Relaxed structures from a DFT study of an adatom of H on free-standing monolayer 2H-MoS2

They can include metastable forms and reference structures, such as a clean host or a free molecule. Learned potentials proposed many of the starting structures, and made any amorphous part.

A slab (HMo36S72, charge +2, net moment 1 μB), relaxed in r2SCAN+rVV10:
109
Lattice="19.0338 0 0 -9.5169 16.4837 0 0 0 19" pbc="T T F"
S 0.008 1.834 7.315
S 3.173 1.832 7.31
S 6.344 1.833 7.302
S 9.517 1.833 7.302
S 12.688 1.832 7.311
S 15.853 1.834 7.315
S -1.586 4.571 7.31
S 1.589 4.577 7.305
S 4.76 4.577 7.302
S 7.931 4.578 7.301
S 11.101 4.577 7.302
S 14.272 4.577 7.306
S -3.174 7.322 7.303
S 0.001 7.322 7.303
S 3.174 7.324 7.302
S 6.346 7.325 7.302
S 9.515 7.325 7.302
S 12.687 7.324 7.302
S -4.763 10.074 7.303
S -1.586 10.073 7.302
S 1.59 10.074 7.303
S 4.761 10.071 7.306
S 7.931 10.072 7.311
S 11.1 10.071 7.305
S -6.351 12.824 7.31
S -3.175 12.823 7.303
S 0.002 12.823 7.303
S 3.178 12.824 7.31
S 6.346 12.812 7.315
S 9.515 12.812 7.315
S -7.925 15.573 7.315
S -4.758 15.571 7.306
S -1.586 15.57 7.302
S 1.586 15.571 7.306
S 4.752 15.573 7.315
S 7.931 15.568 7.373
Mo 0.045 0.026 8.887
Mo 3.181 0.001 8.869
Mo 6.346 0.003 8.858
Mo 9.515 0.003 8.858
Mo 12.68 0.001 8.869
Mo 15.817 0.026 8.886
Mo 4.762 2.749 8.86
Mo 7.93 2.748 8.856
Mo 11.099 2.749 8.86
Mo 17.447 2.743 8.87
Mo 1.592 2.754 8.869
Mo 14.269 2.754 8.869
Mo 0.002 5.493 8.86
Mo 3.176 5.494 8.858
Mo 6.346 5.493 8.856
Mo 9.515 5.493 8.856
Mo 12.685 5.494 8.858
Mo 15.859 5.493 8.86
Mo -1.586 8.24 8.855
Mo 1.588 8.24 8.856
Mo 4.76 8.238 8.858
Mo 7.93 8.237 8.86
Mo 11.101 8.238 8.858
Mo 14.273 8.24 8.855
Mo -3.174 10.99 8.855
Mo 0.001 10.99 8.855
Mo 3.175 10.987 8.86
Mo 6.341 10.98 8.869
Mo 9.52 10.98 8.869
Mo 12.686 10.987 8.86
Mo -4.759 13.739 8.86
Mo -1.586 13.738 8.856
Mo 1.586 13.739 8.86
Mo 4.761 13.738 8.87
Mo 7.931 13.684 8.887
Mo 11.1 13.738 8.87
S 7.931 15.568 10.342
S 3.184 1.838 10.421
S 6.348 1.833 10.412
S 9.513 1.833 10.412
S 12.678 1.838 10.421
S 0.013 1.857 10.434
S 15.848 1.857 10.434
S -1.586 4.583 10.416
S 1.592 4.588 10.417
S 4.762 4.581 10.412
S 7.93 4.578 10.41
S 11.099 4.581 10.412
S 14.269 4.588 10.417
S -3.173 7.326 10.409
S 0 7.327 10.409
S 3.173 7.325 10.411
S 6.344 7.321 10.412
S 9.517 7.321 10.412
S 12.688 7.325 10.411
S -4.758 10.072 10.409
S -1.586 10.073 10.406
S 1.585 10.072 10.41
S 4.753 10.063 10.417
S 7.931 10.06 10.421
S 11.109 10.063 10.417
S -6.341 12.818 10.416
S -3.171 12.82 10.41
S -0.001 12.82 10.41
S 3.169 12.818 10.417
S 6.329 12.796 10.434
S 9.533 12.795 10.434
S -7.901 15.566 10.435
S -4.747 15.568 10.417
S -1.586 15.569 10.411
S 1.574 15.568 10.418
S 4.729 15.566 10.434
H 7.931 15.568 11.699

A slab (HMo36S72, charge +1), relaxed in r2SCAN+rVV10:
109
Lattice="19.0338 0 0 -9.5169 16.4837 0 0 0 19" pbc="T T F"
S 0.009 1.838 7.318
S 3.177 1.833 7.316
S 6.347 1.833 7.308
S 9.516 1.833 7.309
S 12.685 1.833 7.318
S 15.852 1.837 7.319
S -1.586 4.575 7.316
S 1.59 4.58 7.311
S 4.762 4.579 7.309
S 7.931 4.579 7.309
S 11.101 4.579 7.31
S 14.271 4.58 7.313
S -3.173 7.324 7.309
S 0.001 7.324 7.308
S 3.174 7.325 7.308
S 6.346 7.324 7.31
S 9.516 7.324 7.31
S 12.688 7.325 7.31
S -4.76 10.073 7.309
S -1.586 10.073 7.307
S 1.588 10.073 7.308
S 4.759 10.069 7.313
S 7.931 10.068 7.319
S 11.103 10.068 7.313
S -6.347 12.821 7.316
S -3.173 12.821 7.308
S 0.001 12.821 7.308
S 3.175 12.822 7.316
S 6.344 12.809 7.32
S 9.518 12.809 7.32
S -7.92 15.572 7.318
S -4.754 15.57 7.311
S -1.586 15.569 7.308
S 1.583 15.57 7.312
S 4.749 15.573 7.32
S 7.931 15.568 7.372
Mo 0.047 0.026 8.887
Mo 3.184 0.001 8.875
Mo 6.348 0.002 8.866
Mo 9.514 0.002 8.867
Mo 12.678 0 8.876
Mo 15.816 0.026 8.889
Mo -1.586 2.746 8.876
Mo 4.764 2.75 8.868
Mo 7.931 2.748 8.866
Mo 11.098 2.75 8.87
Mo 1.593 2.756 8.875
Mo 14.269 2.756 8.876
Mo 0.003 5.495 8.867
Mo 3.176 5.496 8.866
Mo 6.346 5.493 8.866
Mo 9.516 5.493 8.867
Mo 12.685 5.496 8.868
Mo 15.859 5.495 8.868
Mo -4.759 8.241 8.865
Mo -1.586 8.241 8.864
Mo 1.587 8.241 8.865
Mo 4.759 8.237 8.867
Mo 7.931 8.236 8.87
Mo 11.103 8.237 8.868
Mo -3.173 10.989 8.864
Mo 0.001 10.989 8.864
Mo 3.173 10.986 8.868
Mo 6.34 10.979 8.877
Mo 9.522 10.979 8.877
Mo 12.689 10.986 8.868
Mo -7.931 13.737 8.876
Mo -4.756 13.738 8.867
Mo -1.586 13.737 8.864
Mo 1.584 13.738 8.868
Mo 4.76 13.736 8.876
Mo 7.931 13.684 8.889
S 7.933 15.569 10.337
S 3.185 1.838 10.428
S 6.349 1.833 10.424
S 9.513 1.833 10.425
S 12.677 1.838 10.43
S 0.014 1.857 10.438
S 15.848 1.857 10.439
S -1.586 4.584 10.425
S 1.593 4.589 10.426
S 4.762 4.581 10.424
S 7.931 4.578 10.423
S 11.099 4.581 10.425
S 14.27 4.59 10.428
S -3.172 7.328 10.422
S 0 7.328 10.421
S 3.172 7.325 10.423
S 6.344 7.321 10.425
S 9.517 7.321 10.426
S 12.69 7.326 10.424
S -4.756 10.072 10.422
S -1.586 10.073 10.419
S 1.584 10.071 10.422
S 4.752 10.062 10.428
S 7.931 10.059 10.431
S 11.11 10.062 10.428
S -6.339 12.818 10.425
S -3.17 12.819 10.421
S -0.002 12.819 10.421
S 3.167 12.817 10.425
S 6.329 12.796 10.44
S 9.533 12.796 10.439
S -7.901 15.567 10.438
S -4.745 15.567 10.426
S -1.586 15.567 10.422
S 1.573 15.567 10.427
S 4.73 15.566 10.439
H 7.938 15.573 11.693

A slab (HMo36S72, charge +1), relaxed in r2SCAN+rVV10:
109
Lattice="19.0338 0 0 -9.5169 16.4837 0 0 0 19" pbc="T T F"
S 0 1.81 7.807
S 3.173 1.822 7.792
S 6.344 1.833 7.768
S 9.518 1.833 7.755
S 12.692 1.833 7.759
S 15.866 1.829 7.776
S -1.586 4.57 7.769
S 1.588 4.568 7.773
S 4.76 4.574 7.765
S 7.932 4.579 7.756
S 11.104 4.579 7.754
S 14.276 4.576 7.759
S -3.173 7.323 7.756
S 0 7.321 7.758
S 3.174 7.322 7.757
S 6.347 7.325 7.756
S 9.518 7.325 7.756
S 12.688 7.325 7.756
S -4.762 10.074 7.761
S -1.59 10.074 7.757
S 1.587 10.073 7.755
S 4.763 10.074 7.757
S 7.936 10.074 7.765
S 11.101 10.073 7.768
S -6.358 12.826 7.791
S -3.184 12.827 7.77
S -0.003 12.823 7.756
S 3.177 12.823 7.758
S 6.355 12.824 7.773
S 9.525 12.824 7.792
S -7.928 15.567 7.846
S -4.77 15.577 7.79
S -1.588 15.571 7.761
S 1.588 15.57 7.756
S 4.766 15.572 7.769
S 7.949 15.579 7.807
Mo 6.354 0.005 9.328
Mo 9.52 0.002 9.313
Mo 12.687 0.002 9.316
Mo 15.854 0.004 9.341
Mo 1.592 2.748 9.345
Mo 11.104 2.749 9.312
Mo 14.273 2.749 9.322
Mo 4.765 2.752 9.334
Mo 7.935 2.75 9.316
Mo 17.44 2.751 9.341
Mo 0 5.494 9.322
Mo 3.176 5.495 9.32
Mo 6.349 5.495 9.315
Mo 9.519 5.494 9.312
Mo 12.688 5.494 9.312
Mo 15.859 5.495 9.317
Mo -1.587 8.241 9.312
Mo 1.587 8.241 9.312
Mo 4.76 8.241 9.312
Mo 7.932 8.238 9.315
Mo 11.103 8.237 9.317
Mo 14.275 8.238 9.313
Mo -3.174 10.988 9.317
Mo 0 10.989 9.311
Mo 3.173 10.989 9.311
Mo 6.346 10.985 9.32
Mo 9.516 10.981 9.334
Mo 12.69 10.978 9.328
Mo -4.761 13.738 9.339
Mo -1.586 13.738 9.317
Mo 1.587 13.738 9.312
Mo 4.759 13.737 9.321
Mo 7.933 13.731 9.345
Mo 0.001 0 9.389
Mo 3.189 0.018 9.374
Mo 11.096 13.713 9.374
S 6.361 1.839 10.883
S 9.522 1.833 10.87
S 12.683 1.834 10.873
S 15.845 1.841 10.893
S -0.007 1.887 10.911
S 3.19 1.861 10.91
S -1.593 4.595 10.882
S 1.591 4.595 10.884
S 4.767 4.591 10.879
S 7.936 4.582 10.871
S 11.103 4.579 10.869
S 14.27 4.583 10.873
S -3.173 7.327 10.87
S 0 7.331 10.871
S 3.174 7.331 10.871
S 6.346 7.326 10.87
S 9.517 7.32 10.871
S 12.69 7.321 10.87
S -4.751 10.061 10.876
S -1.584 10.072 10.869
S 1.586 10.074 10.867
S 4.755 10.07 10.87
S 7.925 10.06 10.879
S 11.105 10.055 10.883
S -6.326 12.784 10.901
S -3.164 12.816 10.88
S 0.002 12.82 10.869
S 3.168 12.818 10.87
S 6.333 12.809 10.884
S 9.501 12.791 10.91
S 7.879 15.546 10.911
S -4.717 15.57 10.901
S -1.572 15.568 10.875
S 1.585 15.568 10.869
S 4.74 15.566 10.881
S -7.775 15.478 11.035
H -9.007 16.188 11.246

A slab (HMo36S72, net moment 1 μB), relaxed in r2SCAN+rVV10:
109
Lattice="19.0338 0 0 -9.5169 16.4837 0 0 0 19" pbc="T T F"
S 0.004 1.814 7.422
S 3.168 1.83 7.401
S 6.339 1.832 7.386
S 9.511 1.832 7.374
S 12.684 1.834 7.368
S 15.863 1.857 7.356
S -1.579 4.574 7.393
S 1.586 4.572 7.401
S 4.756 4.579 7.393
S 7.927 4.581 7.383
S 11.1 4.584 7.374
S 14.275 4.59 7.372
S -3.168 7.327 7.383
S 0.004 7.324 7.392
S 3.174 7.325 7.396
S 6.343 7.329 7.393
S 9.514 7.33 7.386
S 12.689 7.331 7.38
S -4.758 10.075 7.385
S -1.583 10.072 7.386
S 1.59 10.071 7.392
S 4.764 10.077 7.401
S 7.929 10.078 7.401
S 11.101 10.076 7.391
S -6.348 12.823 7.395
S -3.173 12.82 7.385
S 0.001 12.817 7.383
S 3.18 12.817 7.393
S 6.362 12.826 7.422
S 9.509 12.827 7.419
S -7.94 15.571 7.419
S -4.762 15.568 7.391
S -1.591 15.566 7.38
S 1.576 15.562 7.372
S 4.737 15.554 7.356
S 7.941 15.562 7.452
Mo 6.347 -0.001 8.941
Mo 9.514 0 8.931
Mo 12.678 -0.002 8.922
Mo 15.814 0.027 8.878
Mo 4.76 2.748 8.949
Mo 7.93 2.747 8.936
Mo 11.1 2.749 8.925
Mo 14.271 2.758 8.922
Mo -3.174 5.496 8.938
Mo 6.345 5.494 8.945
Mo 9.517 5.495 8.936
Mo 12.688 5.497 8.931
Mo -4.757 8.242 8.938
Mo -1.585 8.242 8.943
Mo 1.587 8.242 8.95
Mo 7.931 8.24 8.949
Mo 11.105 8.24 8.941
Mo -6.341 10.987 8.946
Mo -3.17 10.988 8.941
Mo 0.001 10.989 8.943
Mo -4.755 13.735 8.946
Mo -1.585 13.735 8.938
Mo 1.584 13.737 8.938
Mo 3.182 0 8.958
Mo 1.588 2.746 8.965
Mo 17.447 2.745 8.953
Mo 0 5.495 8.951
Mo 3.173 5.494 8.952
Mo 4.759 8.241 8.952
Mo 3.172 10.989 8.951
Mo 6.347 10.988 8.965
Mo 9.522 10.98 8.958
Mo -7.922 13.731 8.965
Mo 4.76 13.739 8.954
Mo 7.943 13.727 9.006
Mo -9.503 16.478 9.006
S 3.183 1.834 10.514
S 6.352 1.831 10.497
S 9.52 1.832 10.486
S 12.686 1.833 10.475
S 15.845 1.826 10.48
S -0.003 1.851 10.528
S -1.594 4.581 10.502
S 1.587 4.585 10.511
S 4.763 4.579 10.504
S 7.935 4.576 10.494
S 11.104 4.576 10.486
S 14.27 4.578 10.488
S -3.174 7.325 10.496
S -0.003 7.328 10.505
S 3.172 7.326 10.507
S 6.347 7.322 10.505
S 9.521 7.32 10.497
S 12.692 7.322 10.493
S -4.753 10.069 10.498
S -1.586 10.073 10.498
S 1.583 10.075 10.505
S 4.754 10.07 10.511
S 7.934 10.063 10.514
S 11.114 10.061 10.504
S -6.33 12.812 10.51
S -3.166 12.819 10.498
S 0 12.823 10.496
S 3.166 12.826 10.502
S 6.326 12.813 10.528
S 9.541 12.792 10.526
S -7.894 15.562 10.526
S -4.743 15.565 10.504
S -1.581 15.568 10.493
S 1.584 15.573 10.488
S 4.755 15.585 10.48
S 8.032 15.51 10.683
H 8.902 15.007 11.644

A slab (HMo36S72, net moment 1 μB), relaxed in r2SCAN+rVV10:
109
Lattice="19.0338 0 0 -9.5169 16.4837 0 0 0 19" pbc="T T F"
S 3.177 1.804 7.741
S 6.337 1.83 7.709
S 9.51 1.832 7.685
S 12.682 1.832 7.672
S 15.857 1.834 7.667
S 0.005 1.865 7.661
S -1.586 4.592 7.672
S 1.597 4.573 7.699
S 4.758 4.569 7.707
S 7.926 4.578 7.694
S 11.098 4.582 7.681
S 14.271 4.585 7.672
S -3.173 7.333 7.678
S 0.004 7.328 7.684
S 3.177 7.323 7.694
S 6.346 7.325 7.698
S 9.515 7.33 7.694
S 12.685 7.332 7.685
S -4.761 10.08 7.695
S -1.588 10.077 7.687
S 1.588 10.072 7.687
S 4.763 10.071 7.694
S 7.939 10.079 7.707
S 11.101 10.081 7.709
S -6.359 12.835 7.743
S -3.185 12.828 7.709
S -0.005 12.82 7.687
S 3.173 12.816 7.684
S 6.355 12.814 7.699
S 9.543 12.83 7.741
S 7.905 15.547 7.661
S -4.778 15.573 7.743
S -1.593 15.567 7.695
S 1.58 15.565 7.678
S 4.748 15.561 7.672
S -7.918 15.56 7.796
Mo 9.52 -0.001 9.241
Mo 12.685 0 9.229
Mo 18.975 0.034 9.173
Mo 11.102 2.748 9.234
Mo 14.271 2.75 9.223
Mo -1.592 2.761 9.222
Mo -3.174 5.498 9.229
Mo -0.001 5.497 9.239
Mo 9.517 5.494 9.245
Mo 12.688 5.495 9.234
Mo -4.757 8.239 9.241
Mo -1.585 8.242 9.238
Mo 1.587 8.242 9.244
Mo 0.001 10.988 9.242
Mo 3.172 10.988 9.244
Mo 1.586 13.735 9.238
Mo 4.756 13.736 9.239
Mo 6.33 16.482 9.222
Mo 3.191 0.003 9.344
Mo 6.358 0.001 9.268
Mo 1.59 2.749 9.264
Mo 4.762 2.747 9.277
Mo 7.933 2.748 9.252
Mo 3.173 5.498 9.256
Mo 6.346 5.494 9.255
Mo 4.758 8.242 9.252
Mo 7.931 8.241 9.255
Mo 11.103 8.239 9.252
Mo -6.339 10.977 9.268
Mo -3.169 10.987 9.252
Mo 6.342 10.987 9.256
Mo 9.519 10.987 9.277
Mo -4.753 13.733 9.288
Mo -1.582 13.735 9.252
Mo 7.932 13.732 9.264
Mo 11.11 13.719 9.344
S -0.017 1.839 10.785
S 6.361 1.836 10.822
S 9.527 1.831 10.798
S 12.692 1.832 10.784
S 15.855 1.835 10.773
S 3.173 1.862 10.849
S -1.594 4.582 10.787
S 1.579 4.589 10.807
S 4.761 4.59 10.818
S 7.937 4.58 10.806
S 11.108 4.576 10.793
S 14.276 4.576 10.784
S -3.17 7.321 10.792
S -0.003 7.326 10.796
S 3.169 7.331 10.807
S 6.344 7.326 10.809
S 9.519 7.32 10.806
S 12.694 7.318 10.798
S -4.745 10.055 10.809
S -1.58 10.068 10.8
S 1.586 10.073 10.799
S 4.752 10.073 10.807
S 7.922 10.065 10.818
S 11.107 10.056 10.822
S -3.152 12.809 10.82
S 0.008 12.818 10.8
S 3.171 12.823 10.796
S 6.332 12.822 10.807
S 9.491 12.804 10.849
S -1.564 15.565 10.809
S 1.592 15.568 10.792
S 4.752 15.573 10.787
S 7.916 15.579 10.785
S -6.31 12.767 10.851
S -4.695 15.565 10.851
S -7.634 15.396 11.164
H -8.8 16.069 11.339

A slab (HMo36S72, net moment 1 μB), relaxed in r2SCAN+rVV10:
109
Lattice="19.0338 0 0 -9.5169 16.4837 0 0 0 19" pbc="T T F"
S 3.178 1.837 7.332
S 6.349 1.831 7.325
S 9.518 1.831 7.324
S 12.687 1.832 7.333
S 15.855 1.839 7.33
S 0.014 1.85 7.328
S -1.585 4.579 7.33
S 1.592 4.585 7.326
S 4.763 4.579 7.325
S 7.933 4.577 7.323
S 11.103 4.576 7.324
S 14.275 4.581 7.327
S -3.171 7.324 7.323
S 0.002 7.326 7.323
S 3.172 7.325 7.322
S 6.346 7.321 7.325
S 9.518 7.321 7.325
S 12.69 7.323 7.324
S -4.756 10.071 7.324
S -1.585 10.072 7.322
S 1.586 10.07 7.323
S 4.755 10.063 7.326
S 7.928 10.064 7.332
S 11.105 10.065 7.329
S -6.342 12.818 7.33
S -3.169 12.818 7.324
S 0.001 12.819 7.323
S 3.171 12.818 7.33
S 6.334 12.798 7.328
S 9.525 12.803 7.333
S -7.913 15.568 7.333
S -4.751 15.569 7.329
S -1.584 15.567 7.324
S 1.583 15.566 7.327
S 4.748 15.569 7.33
S 7.938 15.563 7.396
Mo 0.065 0.049 8.896
Mo 3.187 0.005 8.888
Mo 6.352 0.001 8.88
Mo 9.516 0.001 8.88
Mo 15.807 0.03 8.896
Mo -1.586 2.75 8.887
Mo 4.766 2.749 8.882
Mo 7.934 2.746 8.879
Mo 11.1 2.748 8.882
Mo 1.595 2.764 8.888
Mo 14.272 2.755 8.888
Mo -3.172 5.498 8.881
Mo 0.004 5.498 8.881
Mo 3.177 5.499 8.88
Mo 6.348 5.492 8.879
Mo 9.519 5.491 8.879
Mo 12.687 5.493 8.88
Mo -4.756 8.239 8.878
Mo -1.585 8.24 8.877
Mo 1.587 8.24 8.878
Mo 4.756 8.234 8.88
Mo 7.932 8.233 8.882
Mo 11.105 8.233 8.88
Mo -6.338 10.985 8.881
Mo -3.169 10.986 8.878
Mo 0.001 10.988 8.877
Mo 3.17 10.982 8.881
Mo 6.334 10.971 8.887
Mo 9.519 10.973 8.888
Mo -7.923 13.731 8.887
Mo -4.753 13.731 8.881
Mo -1.583 13.734 8.878
Mo 1.582 13.733 8.881
Mo 4.755 13.734 8.887
Mo 7.92 13.654 8.895
Mo 3.163 16.481 8.888
S 7.937 15.563 10.324
S 3.185 1.841 10.439
S 6.351 1.831 10.435
S 9.516 1.831 10.436
S 12.68 1.836 10.439
S 15.851 1.855 10.449
S -1.586 4.587 10.435
S 1.594 4.593 10.439
S 4.764 4.581 10.435
S 7.933 4.577 10.434
S 11.102 4.578 10.436
S 14.273 4.589 10.438
S -3.171 7.327 10.434
S 0.001 7.329 10.434
S 3.171 7.326 10.436
S 6.345 7.319 10.435
S 9.52 7.319 10.435
S 12.691 7.324 10.434
S -4.753 10.069 10.434
S -1.585 10.071 10.432
S 1.583 10.069 10.434
S 4.749 10.058 10.439
S 7.927 10.056 10.439
S 11.111 10.059 10.436
S -6.336 12.814 10.436
S -3.167 12.816 10.434
S -0.001 12.817 10.434
S 3.165 12.814 10.435
S 9.536 12.792 10.446
S -7.897 15.564 10.446
S -4.743 15.566 10.436
S -1.584 15.566 10.434
S 1.575 15.563 10.438
S 4.732 15.563 10.449
S 0.016 1.866 10.451
S 6.322 12.787 10.45
H 7.921 15.574 11.678

A slab (HMo36S72, charge +1), relaxed in HSE06:
109
Lattice="18.902 0 0 -9.451 16.3696 0 0 0 19" pbc="T T F"
S 0.01 1.825 7.329
S 3.154 1.821 7.327
S 6.302 1.821 7.319
S 9.45 1.821 7.318
S 12.598 1.821 7.326
S 15.743 1.825 7.329
S -1.575 4.544 7.325
S 1.579 4.549 7.322
S 4.728 4.547 7.319
S 7.876 4.547 7.318
S 11.024 4.547 7.319
S 14.173 4.549 7.321
S -3.151 7.274 7.318
S 0.001 7.274 7.318
S 3.152 7.275 7.318
S 6.302 7.273 7.318
S 9.45 7.273 7.318
S 12.6 7.275 7.318
S -4.727 10.004 7.318
S -1.575 10.004 7.317
S 1.577 10.004 7.318
S 4.726 9.999 7.322
S 7.876 9.999 7.326
S 11.026 9.999 7.322
S -6.303 12.734 7.326
S -3.151 12.733 7.318
S 0.001 12.733 7.318
S 3.154 12.734 7.325
S 6.3 12.721 7.329
S 9.452 12.72 7.329
S -7.866 15.465 7.33
S -4.722 15.462 7.322
S -1.575 15.461 7.318
S 1.572 15.463 7.321
S 4.716 15.466 7.329
S 7.876 15.46 7.383
Mo 0.045 0.026 8.891
Mo 3.162 0.001 8.877
Mo 6.304 0.002 8.868
Mo 9.448 0.002 8.868
Mo 12.591 0 8.877
Mo 15.707 0.026 8.891
Mo -1.575 2.727 8.878
Mo 1.581 2.738 8.877
Mo 4.731 2.731 8.87
Mo 7.876 2.729 8.867
Mo 11.022 2.731 8.87
Mo 14.171 2.738 8.877
Mo -3.153 5.458 8.869
Mo 0.003 5.458 8.869
Mo 3.154 5.458 8.868
Mo 6.302 5.456 8.867
Mo 9.45 5.456 8.867
Mo 12.598 5.458 8.868
Mo -4.726 8.185 8.866
Mo -1.575 8.184 8.865
Mo 1.576 8.185 8.866
Mo 4.726 8.181 8.868
Mo 7.876 8.179 8.87
Mo 11.026 8.181 8.868
Mo -6.301 10.91 8.869
Mo -3.15 10.913 8.865
Mo 0.001 10.914 8.865
Mo 3.151 10.911 8.869
Mo 6.296 10.903 8.877
Mo 9.457 10.903 8.877
Mo -7.877 13.642 8.878
Mo -4.723 13.643 8.87
Mo -1.575 13.642 8.866
Mo 1.573 13.643 8.869
Mo 4.727 13.642 8.877
Mo 7.876 13.589 8.891
S 7.875 15.459 10.332
S 0.014 1.847 10.433
S 3.163 1.826 10.423
S 6.305 1.821 10.417
S 9.447 1.821 10.417
S 12.59 1.826 10.422
S 15.738 1.847 10.433
S 4.73 4.55 10.417
S 7.876 4.547 10.416
S 11.023 4.55 10.417
S -1.575 4.554 10.418
S 1.582 4.559 10.42
S 14.171 4.559 10.42
S -3.15 7.278 10.415
S 0 7.278 10.415
S 3.15 7.276 10.416
S 6.3 7.271 10.417
S 9.452 7.271 10.417
S 12.602 7.276 10.416
S -4.723 10.002 10.415
S -1.575 10.004 10.413
S 1.573 10.003 10.415
S 4.718 9.993 10.42
S 7.876 9.989 10.423
S 11.034 9.992 10.42
S -6.294 12.728 10.419
S -3.147 12.731 10.415
S -0.002 12.731 10.415
S 3.145 12.729 10.418
S 6.284 12.706 10.432
S 9.468 12.706 10.433
S -7.844 15.458 10.433
S -4.712 15.46 10.42
S -1.575 15.46 10.416
S 1.562 15.46 10.42
S 4.695 15.458 10.432
H 7.873 15.461 11.683

A slab (HMo36S72, charge -1), relaxed in r2SCAN+rVV10:
109
Lattice="19.0338 0 0 -9.5169 16.4837 0 0 0 19" pbc="T T F"
S 15.863 1.866 7.34
S 4.73 15.55 7.34
S 0 1.801 7.437
S 3.162 1.825 7.418
S 6.336 1.83 7.401
S 9.508 1.831 7.384
S 12.682 1.836 7.366
S -1.579 4.577 7.396
S 1.582 4.564 7.417
S 4.752 4.577 7.409
S 7.925 4.582 7.397
S 11.099 4.587 7.384
S 14.275 4.593 7.375
S -3.168 7.331 7.393
S 0.004 7.324 7.405
S 3.173 7.326 7.411
S 6.343 7.332 7.409
S 9.514 7.334 7.402
S 12.69 7.333 7.393
S -4.758 10.076 7.401
S -1.584 10.072 7.399
S 1.59 10.071 7.405
S 4.769 10.084 7.417
S 7.931 10.086 7.418
S 11.104 10.08 7.408
S -6.348 12.823 7.415
S -3.174 12.819 7.401
S -0.002 12.814 7.393
S 3.178 12.815 7.396
S 6.371 12.836 7.437
S 9.508 12.837 7.448
S 7.963 15.549 7.439
S -7.949 15.567 7.448
S -4.763 15.565 7.407
S -1.592 15.564 7.393
S 1.574 15.561 7.375
Mo 15.831 0.018 8.825
Mo 7.93 2.747 8.948
Mo 11.101 2.749 8.93
Mo 17.429 2.743 8.947
Mo 14.275 2.754 8.915
Mo -3.173 5.496 8.942
Mo 9.517 5.496 8.948
Mo 12.691 5.496 8.94
Mo 1.584 13.736 8.942
Mo 4.753 13.754 8.948
Mo 0 16.482 8.94
Mo 3.167 16.481 8.915
Mo 1.584 2.738 8.98
Mo 4.756 2.745 8.964
Mo -0.004 5.495 8.962
Mo 3.169 5.493 8.966
Mo 6.343 5.495 8.959
Mo -4.755 8.241 8.951
Mo -1.585 8.242 8.955
Mo 1.585 8.242 8.963
Mo 4.758 8.245 8.966
Mo 7.932 8.245 8.964
Mo 11.108 8.241 8.956
Mo -6.338 10.986 8.965
Mo -3.168 10.987 8.955
Mo 0.001 10.988 8.955
Mo 3.17 10.993 8.962
Mo 6.352 10.996 8.98
Mo 9.526 10.982 8.974
Mo -7.916 13.728 8.992
Mo -4.753 13.732 8.965
Mo -1.584 13.734 8.951
Mo 7.954 13.759 9.044
Mo -6.333 16.48 8.974
Mo -3.169 16.48 8.956
Mo 9.509 16.452 9.043
S 3.178 1.829 10.53
S 6.352 1.829 10.51
S 9.525 1.831 10.494
S 12.695 1.828 10.47
S 15.85 1.786 10.467
S -0.02 1.851 10.538
S -1.6 4.571 10.504
S 1.58 4.58 10.522
S 4.76 4.578 10.518
S 7.936 4.576 10.506
S 11.108 4.573 10.494
S 14.277 4.568 10.491
S -3.173 7.321 10.505
S -0.004 7.327 10.517
S 3.171 7.327 10.52
S 6.345 7.325 10.518
S 9.522 7.321 10.51
S 12.695 7.318 10.504
S -4.75 10.066 10.512
S -1.584 10.072 10.511
S 1.583 10.077 10.517
S 4.754 10.078 10.522
S 7.936 10.069 10.53
S 11.117 10.061 10.523
S -6.322 12.808 10.532
S -3.161 12.817 10.512
S 0.005 12.824 10.505
S 3.172 12.837 10.504
S 6.318 12.828 10.539
S -4.741 15.563 10.523
S -1.576 15.567 10.504
S 1.596 15.573 10.491
S 4.792 15.601 10.467
S 9.545 12.794 10.553
S -7.894 15.557 10.553
S 8.09 15.476 10.79
H 9.059 14.918 11.66
